Relaxed structures from a DFT study of these cases:
- TiCl4 adsorbed on amorphous Al2O3 with 7.2 OH per nm²
- the reaction TiCl4 → TiCl3* + Cl* on amorphous Al2O3 with 7.2 OH per nm²
- the reaction O-H* + TiCl4 → O-TiCl3* + HCl on amorphous Al2O3 with 7.2 OH per nm²

They can include metastable forms and reference structures, such as a clean host or a free molecule. Learned potentials proposed many of the starting structures, and made any amorphous part.

A slab (Al36H14O61), relaxed in r2SCAN+rVV10 with the first 52 atoms held:
111
Lattice="10.3634 0 0 -0.0736 10.699 0 0 0 30" pbc="T T F"
H 0.559 4.656 6
H 9.607 0.713 6.198
H 5.632 10.403 6.731
O 0.467 5.129 6.828
O 9.748 10.666 6.761
H 9.216 6.821 7.071
O 5.081 10.394 7.52
H 5.85 3.325 7.611
H 1.074 0.032 7.696
O 8.667 6.339 7.703
O 9.895 2.857 7.856
O 7.309 9.059 7.923
O 7.394 1.112 8.008
O 5.21 2.731 8.013
O 2.407 3.369 8.13
Al 9.449 4.684 8.081
Al 1.776 5.05 8.104
O 2.843 6.349 8.106
Al 8.641 10.293 8.097
O 1.708 0.529 8.281
Al 1.059 2.227 8.485
Al 5.694 1.061 8.626
O 7.882 4.029 8.639
O 9.609 8.793 8.656
Al 8.473 2.212 8.85
Al 5.698 9.097 8.78
Al 8.071 7.672 8.858
O 3.776 9.044 9.201
Al 3.864 3.176 9.336
O 0.419 4.942 9.326
O 9.387 0.712 9.424
Al 3.141 7.388 9.432
O 4.031 1.361 9.509
O 6.329 7.542 9.528
Al 2.936 10.63 9.5
O 5.972 10.427 9.972
Al 6.879 4.149 10.114
O 0.801 2.328 10.245
O 5.134 4.168 10.174
Al 10.305 8.272 10.16
O 1.593 7.613 10.329
O 9.011 7.104 10.36
O 7.605 2.534 10.503
O 2.728 4.054 10.619
Al 0.226 0.58 10.739
O 4.096 6.629 10.674
Al 0.954 4.024 10.782
O 1.936 10.629 10.955
O 7.274 5.504 11.122
Al 5.875 6.843 11.183
O 9.971 9.604 11.252
Al 4.009 4.947 11.604
Al 5.878 10.12 11.64
Al 8.894 5.928 11.706
O 10.069 4.554 11.956
Al 8.004 1.817 12.092
Al 1.992 7.276 12.08
O 9.724 1.311 12.205
O 6.369 8.454 12.195
O 4.38 10.547 12.498
O 6.868 0.555 12.583
O 2.482 5.653 12.57
O 5.236 5.975 12.62
O 0.283 7.435 12.67
Al 2.547 10.4 12.683
O 4.492 3.602 12.809
Al 10.101 9.138 12.901
O 2.75 8.533 13.065
O 7.602 3.12 13.173
O 2.303 1.441 13.303
O 8.628 5.929 13.514
O 0.892 10.24 13.522
Al 0.375 1.226 13.716
Al 3.508 2.55 13.799
Al 6.014 3.346 13.809
Al 9.708 4.348 13.834
Al 7.076 8.516 13.875
Al 5.366 0.236 14.034
O 8.824 8.616 13.958
Al 2.262 5.398 14.303
Al 5.148 6.156 14.323
O 0.222 2.888 14.356
O 5.061 1.913 14.5
O 0.562 5.526 14.548
Al 9.958 7.048 14.457
O 2.588 3.717 14.809
O 6.502 7.154 14.805
O 6.628 9.997 14.79
H 1.631 3.345 14.858
O 6.041 4.727 14.934
O 3.504 6.557 14.885
Al 2.857 8.347 14.933
O 3.903 9.989 14.907
O 9.443 0.835 14.965
Al 7.661 5.629 15.105
O 0.998 8.05 15.174
O 8.653 4.153 15.354
Al 8.034 10.667 15.69
Al 9.272 2.524 15.792
O 8.863 6.761 15.942
H 3.933 10.045 15.879
H 0.868 8.316 16.093
O 7.631 1.606 16.31
H 8.562 7.602 16.344
O 3.024 8.61 16.692
O 8.399 9.41 16.835
H 7.019 1.884 16.991
O 10.189 2.622 17.248
H 3.067 7.862 17.287
H 0.274 1.868 17.625
H 8.837 9.609 17.662

A slab (Al36Cl3H13O61Ti), relaxed in r2SCAN+rVV10 with the first 52 atoms held:
114
Lattice="10.3634 0 0 -0.0736 10.699 0 0 0 30" pbc="T T F"
H 0.559 4.656 6
H 9.607 0.713 6.198
H 5.632 10.403 6.731
O 0.467 5.129 6.828
O 9.748 10.666 6.761
H 9.216 6.821 7.071
O 5.081 10.394 7.52
H 5.85 3.325 7.611
H 1.074 0.032 7.696
O 8.667 6.339 7.703
O 9.895 2.857 7.856
O 7.309 9.059 7.923
O 7.394 1.112 8.008
O 5.21 2.731 8.013
O 2.407 3.369 8.13
Al 9.449 4.684 8.081
Al 1.776 5.05 8.104
O 2.843 6.349 8.106
Al 8.641 10.293 8.097
O 1.708 0.529 8.281
Al 1.059 2.227 8.485
Al 5.694 1.061 8.626
O 7.882 4.029 8.639
O 9.609 8.793 8.656
Al 8.473 2.212 8.85
Al 5.698 9.097 8.78
Al 8.071 7.672 8.858
O 3.776 9.044 9.201
Al 3.864 3.176 9.336
O 0.419 4.942 9.326
O 9.387 0.712 9.424
Al 3.141 7.388 9.432
O 4.031 1.361 9.509
O 6.329 7.542 9.528
Al 2.936 10.63 9.5
O 5.972 10.427 9.972
Al 6.879 4.149 10.114
O 0.801 2.328 10.245
O 5.134 4.168 10.174
Al 10.305 8.272 10.16
O 1.593 7.613 10.329
O 9.011 7.104 10.36
O 7.605 2.534 10.503
O 2.728 4.054 10.619
Al 0.226 0.58 10.739
O 4.096 6.629 10.674
Al 0.954 4.024 10.782
O 1.936 10.629 10.955
O 7.274 5.504 11.122
Al 5.875 6.843 11.183
O 9.971 9.604 11.252
Al 4.009 4.947 11.604
Al 5.877 10.118 11.641
Al 8.891 5.933 11.705
O 10.061 4.552 11.949
Al 8.006 1.809 12.088
Al 1.994 7.273 12.083
O 9.728 1.309 12.204
O 6.367 8.453 12.198
O 4.383 10.551 12.502
O 6.876 0.546 12.583
O 2.482 5.649 12.577
O 5.238 5.971 12.618
O 0.282 7.434 12.668
Al 2.55 10.393 12.685
O 4.496 3.595 12.801
Al 10.1 9.136 12.9
O 2.752 8.531 13.065
O 7.611 3.101 13.187
O 2.299 1.44 13.303
O 8.621 5.932 13.509
O 0.894 10.234 13.522
Al 0.385 1.218 13.709
Al 3.513 2.544 13.793
Al 6.014 3.348 13.802
Al 9.702 4.355 13.814
Al 7.076 8.519 13.878
Al 5.366 0.232 14.043
O 8.825 8.62 13.959
Al 2.26 5.404 14.319
Al 5.148 6.157 14.322
O 0.198 2.88 14.354
O 5.069 1.914 14.498
O 0.554 5.515 14.525
Al 9.961 7.046 14.457
O 2.592 3.713 14.801
O 6.501 7.157 14.805
O 6.633 10.001 14.802
H 1.647 3.344 14.865
O 6.043 4.727 14.925
O 3.509 6.559 14.878
Al 2.859 8.344 14.94
O 3.9 9.997 14.907
O 9.437 0.824 14.955
Al 7.653 5.64 15.111
O 1.003 8.034 15.176
O 8.646 4.159 15.341
Al 9.222 2.509 15.699
Al 8.048 10.641 15.709
O 8.87 6.756 15.935
H 3.917 10.051 15.881
H 0.89 8.242 16.114
O 7.681 1.598 16.355
H 8.586 7.589 16.366
O 3.041 8.609 16.686
O 8.428 9.39 16.843
H 7.048 1.911 17.003
O 10.21 2.658 17.179
H 3.028 7.877 17.303
Cl 1.471 5.414 17.741
H 8.882 9.586 17.663
Ti 0.03 3.838 18.405
Cl 8.369 4.655 18.809
Cl 0.81 2.843 20.206

A slab (Al36Cl3H13O61Ti), relaxed in r2SCAN+rVV10 with the first 52 atoms held:
114
Lattice="10.3634 0 0 -0.0736 10.699 0 0 0 30" pbc="T T F"
H 0.559 4.656 6
H 9.607 0.713 6.198
H 5.632 10.403 6.731
O 0.467 5.129 6.828
O 9.748 10.666 6.761
H 9.216 6.821 7.071
O 5.081 10.394 7.52
H 5.85 3.325 7.611
H 1.074 0.032 7.696
O 8.667 6.339 7.703
O 9.895 2.857 7.856
O 7.309 9.059 7.923
O 7.394 1.112 8.008
O 5.21 2.731 8.013
O 2.407 3.369 8.13
Al 9.449 4.684 8.081
Al 1.776 5.05 8.104
O 2.843 6.349 8.106
Al 8.641 10.293 8.097
O 1.708 0.529 8.281
Al 1.059 2.227 8.485
Al 5.694 1.061 8.626
O 7.882 4.029 8.639
O 9.609 8.793 8.656
Al 8.473 2.212 8.85
Al 5.698 9.097 8.78
Al 8.071 7.672 8.858
O 3.776 9.044 9.201
Al 3.864 3.176 9.336
O 0.419 4.942 9.326
O 9.387 0.712 9.424
Al 3.141 7.388 9.432
O 4.031 1.361 9.509
O 6.329 7.542 9.528
Al 2.936 10.63 9.5
O 5.972 10.427 9.972
Al 6.879 4.149 10.114
O 0.801 2.328 10.245
O 5.134 4.168 10.174
Al 10.305 8.272 10.16
O 1.593 7.613 10.329
O 9.011 7.104 10.36
O 7.605 2.534 10.503
O 2.728 4.054 10.619
Al 0.226 0.58 10.739
O 4.096 6.629 10.674
Al 0.954 4.024 10.782
O 1.936 10.629 10.955
O 7.274 5.504 11.122
Al 5.875 6.843 11.183
O 9.971 9.604 11.252
Al 4.009 4.947 11.604
Al 5.881 10.121 11.641
Al 8.893 5.932 11.704
O 10.062 4.552 11.953
Al 8.011 1.81 12.088
Al 1.99 7.278 12.081
O 9.732 1.312 12.206
O 6.366 8.451 12.195
O 4.385 10.547 12.5
O 6.884 0.545 12.58
O 2.477 5.655 12.569
O 5.238 5.968 12.617
O 0.277 7.434 12.67
Al 2.549 10.393 12.689
O 4.497 3.59 12.798
Al 10.096 9.137 12.901
O 2.75 8.531 13.065
O 7.619 3.106 13.188
O 2.297 1.44 13.298
O 8.618 5.929 13.511
O 0.89 10.233 13.526
Al 0.386 1.217 13.714
Al 3.513 2.54 13.798
Al 6.015 3.346 13.795
Al 9.695 4.354 13.82
Al 7.07 8.516 13.874
Al 5.351 0.228 14.046
O 8.819 8.621 13.962
Al 2.253 5.412 14.308
Al 5.142 6.153 14.32
O 0.195 2.881 14.364
O 5.076 1.912 14.493
O 0.548 5.518 14.535
Al 9.956 7.048 14.463
H 1.621 3.345 14.796
O 2.573 3.721 14.758
O 6.496 7.153 14.801
O 6.619 9.994 14.798
O 6.04 4.724 14.923
O 3.504 6.559 14.874
Al 2.857 8.346 14.942
O 3.87 10.008 14.9
O 9.427 0.828 14.953
Al 7.648 5.64 15.102
O 0.998 8.038 15.179
O 8.637 4.157 15.355
Al 9.207 2.509 15.71
Al 8.037 10.637 15.697
O 8.858 6.756 15.94
H 3.846 10.126 15.867
H 0.886 8.273 16.11
O 7.666 1.589 16.352
H 8.57 7.598 16.355
O 3.037 8.59 16.689
O 8.417 9.385 16.832
H 6.969 1.894 16.935
Cl 2.851 1.548 17.25
O 10.213 2.579 17.184
H 3.055 7.845 17.29
H 8.849 9.584 17.664
Cl 1.848 5.028 17.785
Ti 1.271 2.895 18.067
Cl 0.912 2.449 20.193
